Relaxed structures: I4/mmm WSi2(001) on P-3m1 Ta2C(10-10)

3 cells of WSi2(001) on 2 of Ta2C(10-10), with [100] along [1-210]; the film is strained by +2.7% and −3.1% in the plane and +0.2% along its normal. The learned potential PET-MAD placed the film on the substrate, for up to three pairs of terminations. DFT then relaxed up to 6 Å on each side of the interface, with the rest of the substrate held and the rest of the film rigid, and the same atoms of each slab alone.

The interface (10 C, 18 Si, 20 Ta and 9 W atoms), relaxed in r2SCAN+rVV10:
57
Lattice="3.1026 0 0 0 9.8703 0 0 0 38.4" pbc="T T F"
C 1.55 4.803 7.058
C 1.55 9.738 7.058
Ta 3.1 3.725 7.772
Ta 3.1 8.661 7.772
Ta 1.549 1.2 8.621
Ta 1.549 6.135 8.621
C 3.101 4.919 9.556
C 3.101 9.854 9.556
Ta 1.549 3.669 10.505
Ta 1.549 8.604 10.505
Ta 3.102 1.255 11.351
Ta 3.102 6.19 11.351
C 1.551 0 12.255
C 1.551 4.935 12.255
Ta 0 3.683 13.15
Ta 0 8.618 13.15
Ta 1.551 1.252 14.046
Ta 1.551 6.187 14.046
C 0 0.006 14.902
C 0 4.928 14.972
Ta 1.551 8.621 15.769
Ta 1.551 3.702 15.93
Ta 0 1.269 16.671
Ta 0 6.198 16.765
C 1.551 9.853 17.524
C 1.551 4.978 17.752
Ta 0 8.636 18.376
Ta 0 3.751 18.72
Ta 1.551 1.33 19.18
Ta 1.551 6.445 19.417
Si 3.102 8.186 21
Si 3.102 1.638 21.143
Si 3.102 5.073 21.071
W 1.55 0.01 22.344
W 1.551 3.346 22.277
W 1.551 6.609 22.382
Si 3.102 1.683 23.608
Si 3.102 4.963 23.622
Si 3.102 8.258 23.628
Si 1.552 0.029 24.93
Si 1.552 3.326 24.926
Si 1.552 6.614 24.957
W 0 1.677 26.238
W 0 4.968 26.238
W 0 8.258 26.238
Si 1.553 0.032 27.528
Si 1.553 3.322 27.528
Si 1.553 6.612 27.528
Si 0.005 1.674 28.836
Si 0.005 4.965 28.836
Si 0.005 8.255 28.836
W 1.555 0.029 30.081
W 1.555 3.32 30.081
W 1.555 6.61 30.081
Si 0.007 1.673 31.371
Si 0.007 4.963 31.371
Si 0.007 8.253 31.371

The strained slab of I4/mmm WSi2(001) alone (18 Si and 9 W atoms), relaxed in r2SCAN+rVV10:
27
Lattice="3.1026 0 0 0 9.8703 0 0 0 24" pbc="T T F"
Si 0 1.717 6.875
Si 0 5.007 6.875
Si 0 8.297 6.875
W 1.552 0.072 8.123
W 1.552 3.362 8.123
W 1.552 6.652 8.123
Si 0 1.717 9.395
Si 0 5.008 9.395
Si 0 8.298 9.395
Si 1.549 0.073 10.704
Si 1.549 3.363 10.704
Si 1.549 6.653 10.704
W 3.1 1.718 11.999
W 3.1 5.008 11.999
W 3.1 8.298 11.999
Si 1.55 0.072 13.29
Si 1.55 3.362 13.29
Si 1.55 6.652 13.29
Si 0.002 1.715 14.598
Si 0.002 5.005 14.598
Si 0.002 8.295 14.598
W 1.552 0.07 15.843
W 1.552 3.36 15.843
W 1.552 6.65 15.843
Si 0.005 1.714 17.133
Si 0.005 5.004 17.133
Si 0.005 8.294 17.133

The interface (10 C, 18 Si, 20 Ta and 9 W atoms), relaxed in r2SCAN+rVV10:
57
Lattice="3.1026 0 0 0 9.8703 0 0 0 38.4" pbc="T T F"
Ta 3.1 3.715 7.274
Ta 3.1 8.65 7.274
Ta 1.551 1.321 8.093
Ta 1.551 6.256 8.093
C 3.102 0.042 8.968
C 3.102 4.978 8.968
Ta 1.552 3.701 9.833
Ta 1.552 8.636 9.833
Ta 0.001 1.25 10.779
Ta 0.001 6.185 10.779
C 1.553 0.003 11.646
C 1.553 4.938 11.646
Ta 0 3.683 12.548
Ta 0 8.618 12.548
Ta 1.551 1.252 13.444
Ta 1.551 6.187 13.444
C 0 0 14.339
C 0 4.935 14.339
Ta 1.551 8.601 15.173
Ta 1.551 3.702 15.294
Ta 0 1.258 16.102
Ta 0 6.13 16.21
C 1.551 9.864 16.959
C 1.551 4.925 17.162
Ta 0 8.561 17.745
Ta 0 3.69 18.049
Ta 1.551 1.224 18.756
Ta 1.551 6.105 19.113
C 3.102 9.729 19.408
C 3.102 4.841 20.247
Si 3.102 7.921 20.259
Si 3.102 2.928 20.543
Si 3.102 0.24 21.126
W 1.55 4.952 21.976
W 1.551 1.767 22.205
W 1.55 8.299 22.229
Si 3.102 6.601 23.294
Si 3.102 3.415 23.386
Si 3.102 0.05 23.53
Si 1.551 5.022 24.715
Si 1.551 1.739 24.769
Si 1.551 8.265 24.759
W 3.102 0.073 26.052
W 3.102 3.363 26.052
W 3.102 6.653 26.052
Si 1.552 1.717 27.342
Si 1.552 5.007 27.342
Si 1.552 8.297 27.342
Si 0.004 0.07 28.65
Si 0.004 3.36 28.65
Si 0.004 6.65 28.65
W 1.554 1.715 29.895
W 1.554 5.005 29.895
W 1.554 8.295 29.895
Si 0.007 0.068 31.185
Si 0.007 3.358 31.185
Si 0.007 6.648 31.185

The slab of P-3m1 Ta2C(10-10) alone (10 C and 20 Ta atoms), relaxed in r2SCAN+rVV10:
30
Lattice="3.1026 0 0 0 9.8703 0 0 0 25.6" pbc="T T F"
Ta 3.1 3.715 6.668
Ta 3.1 8.65 6.668
Ta 1.551 1.321 7.487
Ta 1.551 6.256 7.487
C 3.102 0.042 8.362
C 3.102 4.978 8.362
Ta 1.552 3.701 9.227
Ta 1.552 8.636 9.227
Ta 0.001 1.25 10.173
Ta 0.001 6.185 10.173
C 1.553 0.003 11.04
C 1.553 4.938 11.04
Ta 0 3.683 11.942
Ta 0 8.618 11.942
Ta 1.551 1.252 12.837
Ta 1.551 6.187 12.837
C 0 0 13.733
C 0 4.935 13.733
Ta 1.552 3.677 14.626
Ta 1.552 8.612 14.626
Ta 0 1.239 15.525
Ta 0 6.174 15.525
C 1.552 4.903 16.439
C 1.552 9.838 16.439
Ta 0.001 3.688 17.362
Ta 0 8.623 17.362
Ta 1.552 1.143 18.254
Ta 1.552 6.078 18.254
C 0.001 0.032 18.947
C 0.001 4.967 18.947

The interface (10 C, 18 Si, 20 Ta and 9 W atoms), relaxed in r2SCAN+rVV10:
57
Lattice="3.1026 0 0 0 9.8703 0 0 0 38.4" pbc="T T F"
Ta 1.554 1.325 7.127
Ta 1.554 6.26 7.127
C 0.001 0.079 7.707
C 0.001 5.014 7.707
Ta 1.55 3.771 8.608
Ta 1.55 8.706 8.608
Ta 3.101 1.305 9.638
Ta 3.101 6.24 9.638
C 1.551 4.931 10.451
C 1.551 9.866 10.451
Ta 3.101 3.688 11.339
Ta 3.101 8.623 11.339
Ta 1.551 1.252 12.266
Ta 1.551 6.187 12.266
C 0 0 13.161
C 0 4.935 13.161
Ta 1.551 3.683 14.057
Ta 1.551 8.618 14.057
Ta 0.001 1.219 15.011
Ta 0 6.183 14.966
C 1.551 4.921 15.838
C 1.552 9.853 15.904
Ta 3.102 3.602 16.671
Ta 0.001 8.581 16.756
Ta 1.55 6.083 17.66
Ta 1.554 1.166 17.778
C 3.102 4.89 18.473
C 0.002 9.863 18.784
Ta 1.55 3.637 19.245
Ta 1.554 8.438 19.342
Si 0.001 0.459 20.798
Si 0.001 7.037 20.947
Si 0 3.787 21.201
W 1.552 2.068 22.211
W 1.552 5.453 22.3
W 1.552 8.778 22.254
Si 0.001 0.487 23.535
Si 0.001 7.122 23.527
Si 0.001 3.766 23.585
Si 1.553 2.122 24.86
Si 1.553 5.45 24.861
Si 1.553 8.727 24.87
W 0.001 0.498 26.168
W 0.001 3.788 26.168
W 0.001 7.078 26.168
Si 1.554 2.142 27.458
Si 1.554 5.432 27.458
Si 1.554 8.722 27.458
Si 0.006 0.495 28.766
Si 0.006 3.785 28.766
Si 0.006 7.075 28.766
W 1.556 2.14 30.011
W 1.556 5.43 30.011
W 1.556 8.72 30.011
Si 0.009 0.494 31.301
Si 0.009 3.784 31.301
Si 0.009 7.074 31.301
